Relaxed surfaces of NdCsTe4 (P4/nbm)

Miller indices refer to the conventional cell with roughly a = 6.9 Å, c = 9.4 Å. A slab's termination, or an adsorbate's site, needn't be the most stable one. Unless it was free, the lattice is the bulk crystal's, which may come from another functional.

A (001) slab (4 Cs, 4 Nd and 16 Te atoms), relaxed in r2SCAN+rVV10:
24
Lattice="6.9532 0 0 0 6.9532 0 0 0 35.3218" pbc="T T F"
Cs 5.215 5.215 8.495
Te 4.204 0.773 11.034
Te 6.226 2.704 11.034
Te 2.704 4.204 11.034
Te 0.773 6.226 11.034
Nd 1.738 1.738 12.922
Nd 5.215 5.215 12.925
Te 6.2 0.747 14.809
Te 4.23 2.73 14.809
Te 0.747 4.23 14.809
Te 2.73 6.2 14.809
Cs 1.738 1.738 17.657
Cs 5.215 5.215 17.665
Te 4.223 0.753 20.513
Te 6.206 2.723 20.513
Te 2.723 4.223 20.513
Te 0.753 6.206 20.513
Nd 1.738 1.738 22.397
Nd 5.215 5.215 22.4
Te 6.181 0.728 24.288
Te 4.249 2.749 24.288
Te 0.728 4.249 24.288
Te 2.749 6.181 24.288
Cs 1.738 1.738 26.827

A (001) slab (4 Cs, 4 Nd and 16 Te atoms), relaxed in r2SCAN+rVV10 with the first 8 atoms held:
24
Lattice="6.9532 0 0 0 6.9532 0 0 0 32.4736" pbc="T T F"
Cs 1.738 1.738 14.813
Cs 5.215 5.215 14.813
Te 4.226 0.75 17.661
Te 6.204 2.727 17.661
Te 2.727 4.226 17.661
Te 0.75 6.204 17.661
Nd 1.738 1.738 19.548
Nd 5.215 5.215 19.548
Te 4.23 0.754 8.21
Te 6.199 2.723 8.21
Te 2.723 4.23 8.21
Te 0.754 6.199 8.21
Nd 1.738 1.738 10.079
Nd 5.215 5.215 10.079
Te 6.203 0.751 12.044
Te 4.227 2.726 12.044
Te 0.751 4.227 12.044
Te 2.726 6.203 12.044
Te 6.219 0.734 21.468
Te 4.211 2.742 21.468
Te 0.734 4.211 21.468
Te 2.742 6.219 21.468
Cs 1.738 1.738 24.097
Cs 5.215 5.215 24.097

A (111) slab (6 Cs, 6 Nd and 24 Te atoms), relaxed in r2SCAN+rVV10:
36
Lattice="9.8333 0 0 4.9166 10.6711 0 0 0 29.471" pbc="T T F"
Cs 9.513 0.774 8.426
Te 8.381 6.99 8.407
Te 7.614 4.35 8.618
Te 5.68 7.746 9.032
Te 12.294 7.121 9.898
Te 2.446 3.011 10.314
Nd 4.882 5.156 10.595
Nd 9.918 5.17 10.701
Te 5.996 2.284 11.602
Te 8.785 2.279 11.813
Cs 9.877 9.303 12.157
Te 7.352 6.344 12.313
Cs 4.736 9.191 12.498
Te 2.394 1.615 12.757
Te 3.838 5.588 13.631
Te 10.886 5.674 13.731
Te 7.372 0.562 14.746
Nd 4.898 2.708 14.659
Te 7.378 4.923 14.725
Nd 9.852 2.777 14.812
Te 8.781 10.482 15.74
Te 5.995 10.568 15.84
Te 2.523 3.87 16.714
Cs 5.097 6.965 16.973
Te 12.315 9.812 17.158
Cs 9.79 6.853 17.314
Te 5.965 3.206 17.659
Te 8.754 3.201 17.869
Nd 4.832 0.315 18.77
Nd 9.868 0.329 18.876
Te 2.471 2.474 19.157
Te 7.373 9.035 19.573
Te 4.153 8.41 20.439
Te 7.136 1.135 20.853
Cs 5.237 4.711 21.045
Te 11.285 9.166 21.064

A (113) slab (8 Cs, 8 Nd and 32 Te atoms), relaxed in r2SCAN+rVV10 with the first 20 atoms held:
48
Lattice="9.8333 0 0 4.9166 17.5288 0 0 0 27.006" pbc="T T F"
Te 2.458 3.176 11.679
Te 3.857 13.352 11.915
Te 10.893 13.352 11.915
Nd 4.917 16.44 12.175
Nd 9.833 16.44 12.175
Te 5.977 2 12.435
Te 8.773 2 12.435
Te 7.375 12.175 12.67
Te 2.458 0.823 13.19
Cs 4.917 5.607 13.503
Cs 9.833 5.607 13.503
Te 12.292 10.391 13.816
Te 12.292 16.568 14.336
Te 5.977 9.215 14.571
Te 8.773 9.215 14.571
Nd 4.917 12.303 14.831
Nd 9.833 12.303 14.831
Te 5.977 15.391 15.091
Te 8.773 15.391 15.091
Te 2.458 8.038 15.327
Te 2.604 4.255 8.061
Cs 4.97 14.297 8.173
Te 7.425 1.224 8.448
Te 10.407 6.176 9.08
Te 8.74 17.307 9.226
Te 1.063 0.112 9.297
Te 7.533 7.35 9.432
Nd 4.814 2.758 9.559
Nd 9.818 3.153 9.607
Te 12.271 16.403 9.97
Te 7.076 4.873 10.551
Cs 4.921 9.663 10.946
Cs 9.923 9.794 10.857
Te 7.404 14.528 11.145
Te 12.262 14.216 15.861
Cs 4.827 1.421 16.149
Cs 9.829 1.551 16.06
Te 7.674 6.341 16.455
Te 7.396 12.34 17.036
Nd 4.932 8.061 17.399
Nd 9.936 8.456 17.447
Te 7.217 3.864 17.574
Te 3.854 11.102 17.709
Te 10.927 11.436 17.78
Te 4.343 5.038 17.926
Te 7.324 9.99 18.558
Cs 4.863 14.447 18.833
Te 2.313 6.96 18.945
